Relaxed structures from a DFT study of the C11b MoSi2(110) / 7.1 B atoms per nm² / C11b MoSi2(110) junction

They can include metastable forms and reference structures, such as a clean host or a free molecule. Learned potentials proposed many of the starting structures, and made any amorphous part.

The stack (B5Mo39Si78), relaxed in r2SCAN under constraints:
122
Lattice="9.0347 0 0 4.4961 7.8366 0 0 0 36" pbc="T T F"
Si 1.114 0.645 6.5
Si 5.632 0.645 6.5
Mo 3.383 1.959 6.5
Mo 7.9 1.959 6.5
Si 5.651 3.273 6.5
Si 10.168 3.273 6.5
Si 3.362 4.564 6.5
Si 7.88 4.564 6.5
Mo 5.631 5.877 6.5
Mo 10.148 5.877 6.5
Si 7.899 7.191 6.5
Si 12.417 7.191 6.5
Mo 0 0 8.764
Mo 4.517 0 8.764
Si 2.268 1.314 8.764
Si 6.786 1.314 8.764
Si 4.497 2.604 8.764
Si 9.014 2.604 8.764
Mo 2.248 3.918 8.764
Mo 6.765 3.918 8.764
Si 4.516 5.232 8.764
Si 9.034 5.232 8.764
Si 6.745 6.523 8.764
Si 11.262 6.523 8.764
Si 1.113 0.647 11.021
Si 5.633 0.647 11.017
Mo 3.384 1.959 11.036
Mo 7.901 1.958 11.037
Si 5.652 3.273 11.023
Si 10.168 3.273 11.023
Si 3.361 4.562 11.018
Si 7.881 4.563 11.019
Mo 5.629 5.879 11.031
Mo 10.148 5.878 11.034
Si 7.9 7.191 11.017
Si 12.416 7.192 11.019
Mo 4.517 -0.001 13.296
Mo 9.034 0.006 13.312
Si 2.266 1.317 13.284
Si 6.783 1.315 13.286
Si 4.502 2.604 13.297
Si 9.015 2.611 13.289
Mo 2.247 3.91 13.3
Mo 6.767 3.917 13.298
Si 4.514 5.225 13.278
Si 9.026 5.23 13.302
Si 6.744 6.521 13.261
Si 11.26 6.515 13.276
Si 5.673 3.251 15.544
Si 3.365 4.567 15.526
Mo 5.594 5.891 15.52
Mo 10.159 5.876 15.542
Si 7.872 7.223 15.482
Si 12.376 7.203 15.52
Si 5.633 0.622 15.566
Si 1.122 0.661 15.572
Mo 3.391 1.95 15.589
Mo 7.906 1.955 15.591
Si 10.183 3.269 15.568
Si 7.879 4.524 15.586
B 7.313 5.908 17.133
B 4.117 5.481 17.317
Si 6.75 1.375 17.836
Si 4.545 2.5 17.823
B 5.673 5.77 17.849
Si 11.233 6.56 17.835
Mo 8.884 7.746 17.83
Mo 4.508 7.78 17.848
Si 2.22 1.341 17.862
Si 8.95 2.648 17.862
Mo 2.36 3.969 17.868
Si 9.07 5.122 17.875
B 6.697 6.978 18.381
B 4.736 4.415 18.566
Si 5.599 0.614 20.132
Mo 7.87 1.934 20.105
Si 5.656 3.236 20.115
Si 10.157 3.243 20.133
Mo 10.121 5.849 20.108
Si 12.369 7.175 20.126
Si 1.095 0.67 20.178
Mo 3.349 1.932 20.153
Si 7.858 4.517 20.153
Si 3.319 4.587 20.216
Mo 5.606 5.898 20.177
Si 7.865 7.172 20.172
Si 2.248 1.296 22.422
Si 6.751 1.301 22.411
Si 4.472 2.593 22.395
Si 8.984 2.59 22.413
Mo 6.736 3.899 22.398
Mo 11.254 3.901 22.4
Si 4.489 5.216 22.436
Si 9.002 5.211 22.402
Si 6.722 6.504 22.42
Si 11.23 6.51 22.414
Mo 8.991 7.817 22.397
Mo 13.497 7.824 22.384
Si 1.084 0.629 24.67
Si 5.602 0.629 24.67
Mo 3.353 1.943 24.67
Mo 7.87 1.943 24.67
Si 5.621 3.257 24.67
Si 10.139 3.257 24.67
Si 3.332 4.547 24.67
Si 7.85 4.547 24.67
Mo 5.601 5.861 24.67
Mo 10.118 5.861 24.67
Si 7.869 7.175 24.67
Si 12.387 7.175 24.67
Si 2.238 1.297 26.934
Si 6.756 1.297 26.934
Si 4.467 2.588 26.934
Si 8.984 2.588 26.934
Mo 6.735 3.902 26.934
Mo 11.253 3.902 26.934
Si 4.486 5.216 26.934
Si 9.004 5.216 26.934
Si 6.715 6.506 26.934
Si 11.232 6.506 26.934
Mo 8.983 7.82 26.934
Mo 13.501 7.82 26.934

The stack (B5Mo39Si78), relaxed in r2SCAN under constraints:
122
Lattice="9.0347 0 0 4.4961 7.8366 0 0 0 36" pbc="T T F"
Si 1.114 0.645 6.5
Si 5.632 0.645 6.5
Mo 3.383 1.959 6.5
Mo 7.9 1.959 6.5
Si 5.651 3.273 6.5
Si 10.168 3.273 6.5
Si 3.362 4.564 6.5
Si 7.88 4.564 6.5
Mo 5.631 5.877 6.5
Mo 10.148 5.877 6.5
Si 7.899 7.191 6.5
Si 12.417 7.191 6.5
Mo 0 0 8.764
Mo 4.517 0 8.764
Si 2.268 1.314 8.764
Si 6.786 1.314 8.764
Si 4.497 2.604 8.764
Si 9.014 2.604 8.764
Mo 2.248 3.918 8.764
Mo 6.765 3.918 8.764
Si 4.516 5.232 8.764
Si 9.034 5.232 8.764
Si 6.745 6.523 8.764
Si 11.262 6.523 8.764
Si 1.116 0.646 11.024
Si 5.631 0.645 11.027
Mo 3.384 1.958 11.031
Mo 7.901 1.958 11.029
Si 5.652 3.272 11.014
Si 10.169 3.271 11.02
Si 3.363 4.565 11.02
Si 7.883 4.565 11.019
Mo 5.631 5.879 11.033
Mo 10.148 5.88 11.033
Si 7.9 7.192 11.026
Si 12.417 7.193 11.024
Mo 4.517 0 13.312
Mo 9.033 0.008 13.311
Si 2.273 1.312 13.293
Si 6.785 1.312 13.283
Si 4.494 2.606 13.278
Si 9.024 2.607 13.277
Mo 6.772 3.911 13.285
Mo 11.279 3.917 13.284
Si 4.505 5.224 13.287
Si 9.034 5.234 13.292
Si 6.747 6.523 13.287
Si 11.258 6.521 13.284
Si 5.7 3.233 15.516
Si 3.344 4.571 15.538
Si 7.89 4.552 15.493
Mo 5.589 5.837 15.505
Si 12.399 7.198 15.541
Si 1.158 0.619 15.558
Si 5.651 0.665 15.567
Mo 7.944 1.939 15.564
Mo 3.403 1.965 15.568
Si 10.175 3.269 15.559
Mo 10.135 5.875 15.588
Si 7.893 7.181 15.61
B 5.824 4.224 17.37
B 4.23 5.225 17.459
Si 2.324 1.3 17.831
Si 6.918 1.308 17.85
Si 9.058 2.548 17.82
Si 4.476 2.705 17.802
Mo 11.269 3.969 17.813
B 5.731 5.829 17.832
Si 11.352 6.529 17.839
Mo 4.62 7.744 17.834
Mo 4.586 0.098 17.857
Si 9.063 5.361 17.867
B 6.999 6.83 18.214
B 7.075 4.948 18.299
Si 1.222 0.725 20.129
Si 5.738 0.699 20.112
Mo 3.497 2.031 20.08
Mo 8.002 1.972 20.105
Si 10.247 3.326 20.103
Si 3.48 4.625 20.06
Mo 10.239 5.924 20.101
Si 12.522 7.201 20.113
Si 8.007 7.271 20.132
Si 5.761 3.319 20.174
Si 7.996 4.563 20.154
Mo 5.792 5.953 20.162
Mo 0.099 0.065 22.359
Mo 4.625 0.062 22.384
Si 2.378 1.377 22.387
Si 6.884 1.367 22.392
Si 4.599 2.666 22.377
Si 9.121 2.664 22.387
Mo 2.353 3.979 22.358
Mo 6.873 3.97 22.382
Si 4.621 5.291 22.385
Si 9.14 5.297 22.391
Si 6.86 6.589 22.382
Si 11.366 6.577 22.378
Si 1.218 0.705 24.642
Si 5.735 0.705 24.642
Mo 3.486 2.019 24.642
Mo 8.004 2.019 24.642
Si 5.755 3.333 24.642
Si 10.272 3.333 24.642
Si 3.466 4.624 24.642
Si 7.983 4.624 24.642
Mo 5.734 5.937 24.642
Mo 10.252 5.937 24.642
Si 8.003 7.251 24.642
Si 12.52 7.251 24.642
Mo 0.104 0.06 26.906
Mo 4.621 0.06 26.906
Si 2.372 1.374 26.906
Si 6.89 1.374 26.906
Si 4.601 2.664 26.906
Si 9.118 2.664 26.906
Mo 2.352 3.978 26.906
Mo 6.869 3.978 26.906
Si 4.62 5.292 26.906
Si 9.138 5.292 26.906
Si 6.849 6.583 26.906
Si 11.366 6.583 26.906

The stack (B5Mo39Si78), relaxed in r2SCAN under constraints:
122
Lattice="9.0347 0 0 4.4961 7.8366 0 0 0 36" pbc="T T F"
Si 1.114 0.645 6.5
Si 5.632 0.645 6.5
Mo 3.383 1.959 6.5
Mo 7.9 1.959 6.5
Si 5.651 3.273 6.5
Si 10.168 3.273 6.5
Si 3.362 4.564 6.5
Si 7.88 4.564 6.5
Mo 5.631 5.877 6.5
Mo 10.148 5.877 6.5
Si 7.899 7.191 6.5
Si 12.417 7.191 6.5
Mo 0 0 8.764
Mo 4.517 0 8.764
Si 2.268 1.314 8.764
Si 6.786 1.314 8.764
Si 4.497 2.604 8.764
Si 9.014 2.604 8.764
Mo 2.248 3.918 8.764
Mo 6.765 3.918 8.764
Si 4.516 5.232 8.764
Si 9.034 5.232 8.764
Si 6.745 6.523 8.764
Si 11.262 6.523 8.764
Si 1.113 0.646 11.024
Si 5.633 0.645 11.02
Mo 3.381 1.96 11.033
Mo 7.901 1.958 11.029
Si 5.648 3.271 11.019
Si 10.169 3.273 11.027
Si 3.361 4.563 11.026
Si 7.88 4.563 11.014
Mo 5.629 5.878 11.033
Mo 10.149 5.876 11.031
Si 7.898 7.191 11.02
Si 12.415 7.19 11.024
Mo 4.52 0.002 13.284
Mo 9.029 0.006 13.311
Si 2.272 1.316 13.284
Si 6.779 1.306 13.277
Si 4.495 2.606 13.292
Si 9.016 2.604 13.283
Mo 2.249 3.919 13.312
Mo 6.768 3.91 13.285
Si 4.515 5.23 13.287
Si 9.034 5.236 13.278
Si 6.757 6.529 13.287
Si 11.261 6.518 13.293
Si 1.116 0.664 15.541
Si 5.657 3.258 15.493
Si 7.89 4.501 15.516
Mo 5.687 5.893 15.505
Si 7.902 7.211 15.538
Si 5.632 0.638 15.559
Mo 7.896 1.911 15.563
Mo 3.392 1.97 15.588
Si 10.142 3.266 15.567
Si 3.374 4.564 15.61
Mo 10.133 5.863 15.567
Si 12.417 7.14 15.558
B 6.969 4.887 17.37
B 6.894 6.768 17.459
Mo 4.48 0.038 17.813
Si 2.219 1.239 17.839
Si 6.813 1.248 17.82
Si 8.953 2.487 17.85
Si 8.957 5.301 17.802
B 5.624 5.767 17.832
Si 11.247 6.468 17.831
Mo 4.515 7.683 17.834
Si 4.371 2.644 17.867
Mo 11.164 3.908 17.857
B 4.124 5.165 18.214
B 5.719 4.163 18.3
Si 1.054 0.559 20.113
Si 5.546 0.604 20.103
Mo 3.298 1.904 20.101
Mo 7.839 1.878 20.104
Si 10.069 3.208 20.112
Si 3.239 4.51 20.132
Mo 10.03 5.815 20.08
Si 7.788 7.12 20.06
Si 12.294 7.137 20.129
Si 5.594 3.172 20.154
Si 7.785 4.491 20.174
Mo 5.485 5.775 20.162
Si 2.17 1.252 22.378
Si 6.682 1.252 22.387
Si 4.388 2.545 22.391
Si 8.92 2.546 22.391
Mo 6.667 3.851 22.382
Mo 11.175 3.857 22.384
Si 4.402 5.165 22.381
Si 8.93 5.175 22.377
Si 6.642 6.462 22.385
Si 11.153 6.46 22.387
Mo 8.909 7.776 22.358
Mo 13.425 7.783 22.359
Si 1.011 0.586 24.641
Si 5.528 0.586 24.641
Mo 3.279 1.899 24.641
Mo 7.797 1.899 24.641
Si 5.548 3.213 24.641
Si 10.065 3.213 24.641
Si 3.259 4.504 24.641
Si 7.776 4.504 24.641
Mo 5.527 5.818 24.641
Mo 10.045 5.818 24.641
Si 7.796 7.132 24.641
Si 12.313 7.132 24.641
Si 2.165 1.254 26.905
Si 6.682 1.254 26.905
Si 4.394 2.545 26.905
Si 8.911 2.545 26.905
Mo 6.662 3.859 26.905
Mo 11.179 3.859 26.905
Si 4.413 5.172 26.905
Si 8.93 5.172 26.905
Si 6.642 6.463 26.905
Si 11.159 6.463 26.905
Mo 8.91 7.777 26.905
Mo 13.427 7.777 26.905

The stack (B5Mo39Si78), relaxed in r2SCAN under constraints:
122
Lattice="9.0347 0 0 4.4961 7.8366 0 0 0 36" pbc="T T F"
Si 1.114 0.645 6.5
Si 5.632 0.645 6.5
Mo 3.383 1.959 6.5
Mo 7.9 1.959 6.5
Si 5.651 3.273 6.5
Si 10.168 3.273 6.5
Si 3.362 4.564 6.5
Si 7.88 4.564 6.5
Mo 5.631 5.877 6.5
Mo 10.148 5.877 6.5
Si 7.899 7.191 6.5
Si 12.417 7.191 6.5
Mo 0 0 8.764
Mo 4.517 0 8.764
Si 2.268 1.314 8.764
Si 6.786 1.314 8.764
Si 4.497 2.604 8.764
Si 9.014 2.604 8.764
Mo 2.248 3.918 8.764
Mo 6.765 3.918 8.764
Si 4.516 5.232 8.764
Si 9.034 5.232 8.764
Si 6.745 6.523 8.764
Si 11.262 6.523 8.764
Si 1.115 0.646 11.028
Si 5.632 0.645 11.029
Mo 3.38 1.956 11.02
Mo 7.9 1.962 11.027
Si 5.649 3.273 11.015
Si 10.168 3.272 11.033
Si 3.363 4.565 11.03
Si 7.884 4.566 11.018
Mo 5.633 5.876 11.032
Mo 10.149 5.88 11.023
Si 7.897 7.191 11.026
Si 12.419 7.191 11.028
Mo 0.003 0.002 13.3
Mo 4.52 0.001 13.288
Si 2.262 1.311 13.301
Si 6.785 1.309 13.284
Si 4.479 2.596 13.256
Si 9.021 2.603 13.296
Mo 6.767 3.917 13.291
Mo 11.279 3.919 13.282
Si 4.506 5.229 13.305
Si 9.042 5.242 13.277
Si 6.756 6.533 13.3
Si 11.265 6.52 13.288
Si 5.567 3.251 15.422
Si 5.636 0.628 15.535
Mo 3.372 1.97 15.532
Si 7.912 4.559 15.477
Mo 5.622 5.891 15.543
Mo 10.156 5.875 15.546
Si 12.41 7.192 15.547
Si 1.13 0.638 15.584
Mo 7.909 1.946 15.573
Si 10.155 3.275 15.581
Si 3.377 4.586 15.604
Si 7.902 7.218 15.654
B 6.586 3.222 17.166
B 7.062 4.87 17.344
B 4.272 5.224 17.611
Mo 4.637 0.095 17.829
Si 2.327 1.155 17.83
Si 4.468 2.653 17.787
Mo 11.241 3.938 17.824
Si 8.989 5.397 17.834
B 5.833 5.948 17.833
Si 11.328 6.474 17.832
Mo 4.506 7.747 17.834
Si 6.855 1.256 17.88
Si 9.096 2.508 17.883
B 5.733 4.304 18.297
Si 7.892 7.162 19.96
Si 1.17 0.609 20.094
Si 5.667 0.657 20.115
Mo 7.955 1.94 20.136
Mo 3.426 1.977 20.086
Si 5.701 3.267 20.136
Si 10.201 3.26 20.102
Si 3.366 4.578 20.103
Mo 10.163 5.863 20.093
Si 12.431 7.17 20.111
Si 7.933 4.544 20.177
Mo 5.651 5.866 20.176
Si 6.781 6.526 22.34
Mo 0.019 0.007 22.366
Mo 4.541 0 22.365
Si 2.299 1.307 22.351
Si 6.802 1.309 22.377
Si 4.514 2.607 22.362
Si 9.05 2.605 22.381
Mo 2.272 3.919 22.384
Mo 6.792 3.907 22.387
Si 4.531 5.227 22.371
Si 9.054 5.238 22.367
Si 11.282 6.522 22.364
Si 1.136 0.644 24.631
Si 5.653 0.644 24.631
Mo 3.404 1.958 24.631
Mo 7.922 1.958 24.631
Si 5.673 3.272 24.631
Si 10.19 3.272 24.631
Si 3.384 4.563 24.631
Si 7.901 4.563 24.631
Mo 5.652 5.876 24.631
Mo 10.17 5.876 24.631
Si 7.921 7.19 24.631
Si 12.438 7.19 24.631
Si 2.29 1.313 26.895
Si 6.808 1.313 26.895
Si 4.519 2.603 26.895
Si 9.036 2.603 26.895
Mo 2.27 3.917 26.895
Mo 6.787 3.917 26.895
Si 4.538 5.231 26.895
Si 9.056 5.231 26.895
Si 6.767 6.522 26.895
Si 11.284 6.522 26.895
Mo 4.518 7.835 26.895
Mo 9.035 7.835 26.895

The stack (B5Mo39Si78), relaxed in r2SCAN under constraints:
122
Lattice="9.0347 0 0 4.4961 7.8366 0 0 0 36" pbc="T T F"
Si 1.114 0.645 6.5
Si 5.632 0.645 6.5
Mo 3.383 1.959 6.5
Mo 7.9 1.959 6.5
Si 5.651 3.273 6.5
Si 10.168 3.273 6.5
Si 3.362 4.564 6.5
Si 7.88 4.564 6.5
Mo 5.631 5.877 6.5
Mo 10.148 5.877 6.5
Si 7.899 7.191 6.5
Si 12.417 7.191 6.5
Mo 0 0 8.764
Mo 4.517 0 8.764
Si 2.268 1.314 8.764
Si 6.786 1.314 8.764
Si 4.497 2.604 8.764
Si 9.014 2.604 8.764
Mo 2.248 3.918 8.764
Mo 6.765 3.918 8.764
Si 4.516 5.232 8.764
Si 9.034 5.232 8.764
Si 6.745 6.523 8.764
Si 11.262 6.523 8.764
Si 1.115 0.647 11.024
Si 5.633 0.644 11.028
Mo 3.382 1.957 11.029
Mo 7.901 1.959 11.031
Si 5.65 3.273 11.011
Si 10.168 3.271 11.025
Si 3.363 4.564 11.023
Si 7.883 4.566 11.018
Mo 5.631 5.88 11.033
Mo 10.149 5.879 11.032
Si 7.899 7.192 11.023
Si 12.417 7.193 11.024
Mo 9.032 0.011 13.312
Si 2.273 1.311 13.293
Si 6.787 1.314 13.285
Si 4.494 2.597 13.267
Si 9.018 2.605 13.289
Mo 6.77 3.912 13.282
Mo 11.28 3.916 13.289
Si 4.504 5.232 13.29
Si 9.038 5.233 13.285
Si 6.751 6.531 13.285
Si 11.26 6.519 13.288
Mo 9.019 7.835 13.304
Si 5.642 0.64 15.55
Mo 3.401 1.956 15.545
Si 5.627 3.288 15.487
Si 7.87 4.571 15.474
Mo 5.594 5.884 15.496
Si 12.402 7.196 15.546
Si 1.146 0.646 15.555
Mo 7.916 1.971 15.604
Si 10.177 3.272 15.567
Si 3.378 4.565 15.553
Mo 10.133 5.865 15.586
Si 7.885 7.17 15.621
B 6.6 3.322 17.317
B 4.175 5.377 17.433
Mo 4.582 0.007 17.841
Si 2.374 1.259 17.823
Si 4.584 2.613 17.758
Mo 2.299 3.938 17.806
B 5.703 5.709 17.82
Si 11.37 6.501 17.837
Mo 4.623 7.759 17.835
Si 6.892 1.289 17.894
Si 9.154 2.49 17.851
Si 9.09 5.321 17.888
B 7.031 6.654 18.042
B 7.097 4.728 18.226
Si 3.533 4.576 20.032
Si 5.782 0.637 20.108
Si 1.277 0.66 20.108
Mo 8.065 1.914 20.13
Mo 3.564 1.976 20.061
Si 10.313 3.27 20.104
Si 8.052 4.514 20.134
Mo 5.832 5.875 20.108
Mo 10.287 5.874 20.098
Si 8.031 7.19 20.093
Si 12.564 7.152 20.104
Si 5.816 3.27 20.177
Mo 2.412 3.917 22.349
Mo 4.656 7.834 22.343
Mo 4.674 0.001 22.368
Si 2.435 1.314 22.366
Si 6.936 1.302 22.382
Si 4.653 2.605 22.367
Si 9.18 2.602 22.378
Mo 6.928 3.912 22.371
Si 4.676 5.229 22.359
Si 9.193 5.236 22.376
Si 6.913 6.524 22.361
Si 11.42 6.515 22.363
Si 1.273 0.642 24.627
Si 5.791 0.642 24.627
Mo 3.542 1.956 24.627
Mo 8.059 1.956 24.627
Si 5.81 3.27 24.627
Si 10.328 3.27 24.627
Si 3.521 4.561 24.627
Si 8.039 4.561 24.627
Mo 5.79 5.874 24.627
Mo 10.307 5.874 24.627
Si 8.058 7.188 24.627
Si 12.576 7.188 24.627
Si 2.428 1.311 26.891
Si 6.945 1.311 26.891
Si 4.656 2.601 26.891
Si 9.173 2.601 26.891
Mo 2.407 3.915 26.891
Mo 6.925 3.915 26.891
Si 4.676 5.229 26.891
Si 9.193 5.229 26.891
Si 6.904 6.52 26.891
Si 11.421 6.52 26.891
Mo 4.655 7.834 26.891
Mo 9.173 7.834 26.891

The stack (B5Mo39Si78), relaxed in r2SCAN under constraints:
122
Lattice="9.0347 0 0 4.4961 7.8366 0 0 0 36" pbc="T T F"
Si 1.114 0.645 6.5
Si 5.632 0.645 6.5
Mo 3.383 1.959 6.5
Mo 7.9 1.959 6.5
Si 5.651 3.273 6.5
Si 10.168 3.273 6.5
Si 3.362 4.564 6.5
Si 7.88 4.564 6.5
Mo 5.631 5.877 6.5
Mo 10.148 5.877 6.5
Si 7.899 7.191 6.5
Si 12.417 7.191 6.5
Mo 0 0 8.764
Mo 4.517 0 8.764
Si 2.268 1.314 8.764
Si 6.786 1.314 8.764
Si 4.497 2.604 8.764
Si 9.014 2.604 8.764
Mo 2.248 3.918 8.764
Mo 6.765 3.918 8.764
Si 4.516 5.232 8.764
Si 9.034 5.232 8.764
Si 6.745 6.523 8.764
Si 11.262 6.523 8.764
Si 1.114 0.645 11.016
Si 5.632 0.643 11.025
Mo 3.385 1.954 11.033
Mo 7.899 1.958 11.033
Si 5.653 3.274 11.024
Si 10.167 3.273 11.017
Si 3.363 4.563 11.016
Si 7.882 4.566 11.027
Mo 5.632 5.88 11.031
Mo 10.146 5.879 11.031
Si 7.902 7.188 11.026
Si 12.414 7.191 11.022
Mo 9.024 0.001 13.294
Si 2.256 1.306 13.271
Si 6.779 1.317 13.295
Si 4.505 2.599 13.276
Si 9.013 2.611 13.289
Mo 6.772 3.918 13.293
Mo 11.284 3.923 13.279
Si 4.516 5.236 13.293
Si 9.047 5.227 13.315
Si 6.752 6.523 13.289
Si 11.264 6.518 13.284
Mo 9.019 7.825 13.321
Si 1.104 0.64 15.541
Mo 3.37 1.953 15.507
Si 5.652 3.27 15.534
Si 10.176 3.269 15.507
Si 3.428 4.447 15.493
Mo 5.637 5.891 15.532
Si 12.339 7.286 15.517
Si 5.609 0.637 15.611
Mo 7.9 1.985 15.587
Si 7.879 4.59 15.569
Mo 10.176 5.855 15.615
Si 7.873 7.185 15.559
B 12.195 5.781 17.042
Si 2.175 1.316 17.745
B 4.784 5.392 17.731
Mo 4.339 0.104 17.827
Si 6.671 1.304 17.833
Si 4.386 2.707 17.775
Mo 6.674 3.979 17.82
Si 8.908 5.442 17.841
Si 6.628 6.568 17.79
Mo 13.415 7.784 17.818
Si 8.917 2.56 17.878
B 10.913 4.951 17.993
B 10.851 3.292 18.327
B 12.255 5.905 18.744
Si 5.466 0.699 20.048
Mo 3.218 2.022 20.045
Mo 5.429 5.892 20.028
Si 0.97 0.672 20.105
Mo 7.743 2.011 20.12
Si 5.516 3.298 20.061
Si 7.736 4.637 20.087
Mo 9.998 5.95 20.115
Si 7.745 7.221 20.071
Si 12.189 7.376 20.15
Si 9.947 3.322 20.174
Si 3.26 4.493 20.246
Mo 8.877 0.046 22.347
Mo 4.349 0.064 22.332
Mo 6.604 3.977 22.345
Si 8.875 5.293 22.344
Si 2.107 1.363 22.369
Si 6.61 1.372 22.365
Si 4.34 2.651 22.361
Si 8.845 2.656 22.385
Mo 11.125 3.965 22.363
Si 4.366 5.291 22.373
Si 6.586 6.575 22.35
Si 11.099 6.579 22.377
Si 0.951 0.698 24.622
Si 5.469 0.698 24.622
Mo 3.22 2.012 24.622
Mo 7.737 2.012 24.622
Si 5.488 3.326 24.622
Si 10.005 3.326 24.622
Si 3.199 4.616 24.622
Si 7.717 4.616 24.622
Mo 5.468 5.93 24.622
Mo 9.985 5.93 24.622
Si 7.736 7.244 24.622
Si 12.253 7.244 24.622
Mo 4.354 0.053 26.886
Mo 8.872 0.053 26.886
Si 2.105 1.367 26.886
Si 6.623 1.367 26.886
Si 4.334 2.657 26.886
Si 8.851 2.657 26.886
Mo 6.602 3.971 26.886
Mo 11.12 3.971 26.886
Si 4.353 5.285 26.886
Si 8.871 5.285 26.886
Si 6.582 6.576 26.886
Si 11.099 6.576 26.886

The stack (B5Mo39Si78), relaxed in r2SCAN under constraints:
122
Lattice="9.0347 0 0 4.4961 7.8366 0 0 0 36" pbc="T T F"
Si 1.114 0.645 6.5
Si 5.632 0.645 6.5
Mo 3.383 1.959 6.5
Mo 7.9 1.959 6.5
Si 5.651 3.273 6.5
Si 10.168 3.273 6.5
Si 3.362 4.564 6.5
Si 7.88 4.564 6.5
Mo 5.631 5.877 6.5
Mo 10.148 5.877 6.5
Si 7.899 7.191 6.5
Si 12.417 7.191 6.5
Mo 0 0 8.764
Mo 4.517 0 8.764
Si 2.268 1.314 8.764
Si 6.786 1.314 8.764
Si 4.497 2.604 8.764
Si 9.014 2.604 8.764
Mo 2.248 3.918 8.764
Mo 6.765 3.918 8.764
Si 4.516 5.232 8.764
Si 9.034 5.232 8.764
Si 6.745 6.523 8.764
Si 11.262 6.523 8.764
Si 1.115 0.645 11.028
Si 5.631 0.643 11.031
Mo 3.379 1.957 11.023
Mo 7.901 1.957 11.025
Si 5.647 3.271 11.011
Si 10.171 3.272 11.031
Si 3.365 4.567 11.032
Si 7.884 4.566 11.011
Mo 5.63 5.878 11.036
Mo 10.152 5.88 11.023
Si 7.895 7.19 11.032
Si 12.417 7.19 11.028
Mo 4.515 0 13.298
Mo 9.031 0.006 13.305
Si 2.267 1.309 13.302
Si 6.78 1.306 13.282
Si 4.481 2.598 13.253
Si 9.023 2.605 13.282
Mo 2.249 3.92 13.298
Mo 6.773 3.905 13.263
Si 4.514 5.232 13.319
Si 9.047 5.243 13.253
Si 6.746 6.525 13.319
Si 11.267 6.521 13.302
Si 5.589 3.25 15.416
Si 7.931 4.606 15.417
Si 1.118 0.632 15.56
Si 5.64 0.648 15.564
Mo 3.387 1.971 15.562
Mo 7.893 1.972 15.577
Si 10.162 3.267 15.564
Mo 5.642 5.856 15.557
Mo 10.135 5.879 15.562
Si 12.426 7.181 15.56
Si 3.373 4.587 15.652
Si 7.873 7.193 15.652
B 6.788 3.879 16.888
Mo 4.568 0.091 17.825
Si 2.275 1.18 17.828
Si 6.875 1.236 17.847
Si 9.037 2.488 17.847
Mo 11.178 3.919 17.825
B 4.293 5.267 17.8
Si 11.375 6.451 17.828
B 6.826 6.734 17.803
Mo 4.562 7.723 17.809
Si 4.375 2.633 17.853
Si 9.07 5.352 17.853
B 5.607 4.2 18.129
B 7.098 5.062 18.129
Si 5.666 3.193 20.036
Si 3.366 4.549 20.029
Si 7.942 4.51 20.037
Mo 5.668 5.813 19.979
Si 7.91 7.18 20.029
Si 1.144 0.6 20.065
Si 5.656 0.633 20.092
Mo 3.373 1.93 20.092
Mo 7.932 1.903 20.09
Si 10.167 3.246 20.092
Mo 10.178 5.871 20.092
Si 12.441 7.142 20.065
Si 2.282 1.277 22.331
Si 6.797 1.282 22.336
Si 4.513 2.584 22.316
Si 9.036 2.579 22.336
Mo 2.266 3.892 22.334
Mo 6.784 3.886 22.315
Si 4.544 5.194 22.291
Si 9.043 5.208 22.317
Si 6.764 6.479 22.291
Si 11.286 6.493 22.331
Mo 4.517 7.8 22.314
Mo 9.026 7.807 22.334
Si 1.131 0.615 24.583
Si 5.649 0.615 24.583
Mo 3.4 1.929 24.583
Mo 7.917 1.929 24.583
Si 5.668 3.242 24.583
Si 10.186 3.242 24.583
Si 3.379 4.533 24.583
Si 7.897 4.533 24.583
Mo 5.648 5.847 24.583
Mo 10.165 5.847 24.583
Si 7.916 7.161 24.583
Si 12.434 7.161 24.583
Si 2.285 1.283 26.847
Si 6.803 1.283 26.847
Si 4.514 2.574 26.847
Si 9.031 2.574 26.847
Mo 2.265 3.888 26.847
Mo 6.782 3.888 26.847
Si 4.534 5.202 26.847
Si 9.051 5.202 26.847
Si 6.762 6.492 26.847
Si 11.279 6.492 26.847
Mo 4.513 7.806 26.847
Mo 9.03 7.806 26.847
